Relaxed surfaces of TiAsTe (Immm)

Miller indices refer to the conventional cell with roughly a = 3.5 Å, b = 5.4 Å, c = 12.8 Å. A slab's termination, or an adsorbate's site, needn't be the most stable one. Unless it was free, the lattice is the bulk crystal's, which may come from another functional.

A (011) slab (6 As, 6 Te and 6 Ti atoms), relaxed in r2SCAN+D4:
18
Lattice="3.5814 0 0 1.7907 6.9185 0 0 0 27.2243" pbc="T T F"
Te 3.581 4.211 6.981
As 3.581 0.415 7.402
Ti 1.791 2.361 8.108
Ti 3.581 6.289 9.141
As 3.581 1.273 9.673
Te 1.791 4.338 10.09
Te 3.581 6.422 12.133
As 3.581 2.506 12.495
Ti 1.791 4.421 13.004
Ti 1.791 1.55 14.221
As 3.581 3.465 14.729
Te 1.791 6.468 15.092
Te 1.791 1.634 17.134
As 3.581 4.698 17.551
Ti 1.791 6.601 18.083
Ti 1.791 3.61 19.116
As 3.581 5.557 19.823
Te 3.581 1.761 20.243

A (010) slab (10 As, 10 Te and 10 Ti atoms), relaxed in r2SCAN+D4 with the first 8 atoms held:
30
Lattice="3.5814 0 0 0 12.8032 0 0 0 27.8604" pbc="T T F"
As 0 0 12.598
As 1.791 6.402 12.638
Ti 1.791 1.506 13.93
Te 0 3.708 13.93
Te 0 9.096 13.93
Ti 1.791 11.297 13.93
As 1.791 6.402 15.222
As 0 0 15.262
As 0 0 7.351
Te 0 3.721 8.392
Te 0 9.082 8.392
Ti 1.791 1.573 8.693
Ti 1.791 11.23 8.693
As 0 0 9.813
As 1.791 6.402 10.126
Te 1.791 2.665 11.265
Ti 0 4.837 11.289
Ti 0 7.967 11.289
Te 1.791 10.138 11.265
Te 1.791 2.665 16.596
Ti 0 4.837 16.571
Ti 0 7.967 16.571
Te 1.791 10.138 16.596
As 1.791 6.402 17.735
As 0 0 18.047
Ti 1.791 1.573 19.168
Ti 1.791 11.23 19.168
Te 0 3.721 19.468
Te 0 9.082 19.468
As 0 0 20.51
